Relaxed crystal structures

K4SeBr2 (R-3m), relaxed in r2SCAN+rVV10:
{"group": "R-3m", "cell": {"a": 5.538, "c": 32.16}, "sites": [["K", "6c", 0, 0, 0.1103], ["K", "6c", 0, 0, 0.3084], ["Se", "3a", 0, 0, 0], ["Br", "6c", 0, 0, 0.2118]]}

K4H2Se (R-3m), relaxed in r2SCAN+rVV10:
{"group": "R-3m", "cell": {"a": 5.195, "c": 29.792}, "sites": [["K", "6c", 0, 0, 0.1191], ["K", "6c", 0, 0, 0.2962], ["Se", "3a", 0, 0, 0], ["H", "6c", 0, 0, 0.2086]]}

K4SeS2 (R-3m), relaxed in r2SCAN+rVV10:
{"group": "R-3m", "cell": {"a": 5.173, "c": 28.153}, "sites": [["K", "6c", 0, 0, 0.2068], ["K", "6c", 0, 0, 0.3816], ["Se", "3a", 0, 0, 0], ["S", "6c", 0, 0, 0.0946]]}

K4S3 (R-3m), relaxed in r2SCAN+rVV10:
{"group": "R-3m", "cell": {"a": 5.103, "c": 27.855}, "sites": [["K", "6c", 0, 0, 0.2063], ["K", "6c", 0, 0, 0.3775], ["S", "3a", 0, 0, 0], ["S", "6c", 0, 0, 0.0922]]}

K4SeS2 (R-3m), relaxed in r2SCAN:
{"group": "R-3m", "cell": {"a": 5.21, "c": 28.327}, "sites": [["K", "6c", 0, 0, 0.2068], ["K", "6c", 0, 0, 0.3814], ["Se", "3a", 0, 0, 0], ["S", "6c", 0, 0, 0.0944]]}

K4SeS2 (R-3m), relaxed in r2SCAN+rVV10:
{"group": "R-3m", "cell": {"a": 5.4, "c": 29.674}, "sites": [["K", "6c", 0, 0, 0.1182], ["K", "6c", 0, 0, 0.3653], ["Se", "3a", 0, 0, 0], ["S", "6c", 0, 0, 0.4645]]}

K4Se3 (R-3m), relaxed in r2SCAN+rVV10:
{"group": "R-3m", "cell": {"a": 5.29, "c": 29.536}, "sites": [["K", "6c", 0, 0, 0.2056], ["K", "6c", 0, 0, 0.3785], ["Se", "3a", 0, 0, 0], ["Se", "6c", 0, 0, 0.0939]]}

K4SeBr2 (R-3m), relaxed in r2SCAN+rVV10:
{"group": "R-3m", "cell": {"a": 5.516, "c": 28.752}, "sites": [["K", "6c", 0, 0, 0.112], ["K", "6c", 0, 0, 0.3641], ["Se", "3a", 0, 0, 0], ["Br", "6c", 0, 0, 0.226]]}

K4H2S (R-3m), relaxed in r2SCAN+rVV10:
{"group": "R-3m", "cell": {"a": 4.93, "c": 28.117}, "sites": [["K", "6c", 0, 0, 0.1165], ["K", "6c", 0, 0, 0.3743], ["S", "3a", 0, 0, 0], ["H", "6c", 0, 0, 0.2147]]}

K4SBr2 (R-3m), relaxed in r2SCAN+rVV10:
{"group": "R-3m", "cell": {"a": 5.469, "c": 27.861}, "sites": [["K", "6c", 0, 0, 0.1102], ["K", "6c", 0, 0, 0.3593], ["S", "3a", 0, 0, 0], ["Br", "6c", 0, 0, 0.2285]]}

K4MgP2 (R-3m), relaxed in r2SCAN+rVV10:
{"group": "R-3m", "cell": {"a": 5.689, "c": 26.917}, "sites": [["K", "6c", 0, 0, 0.2087], ["K", "6c", 0, 0, 0.3996], ["Mg", "3a", 0, 0, 0], ["P", "6c", 0, 0, 0.0884]]}

K4BeN2 (R-3m), relaxed in r2SCAN+rVV10:
{"group": "R-3m", "cell": {"a": 4.947, "c": 20.576}, "sites": [["K", "6c", 0, 0, 0.2081], ["K", "6c", 0, 0, 0.3846], ["Be", "3a", 0, 0, 0], ["N", "6c", 0, 0, 0.0751]]}

K4H2S (R-3m), relaxed in r2SCAN+rVV10:
{"group": "R-3m", "cell": {"a": 5.062, "c": 29.309}, "sites": [["K", "6c", 0, 0, 0.1178], ["K", "6c", 0, 0, 0.2984], ["S", "3a", 0, 0, 0], ["H", "6c", 0, 0, 0.2095]]}
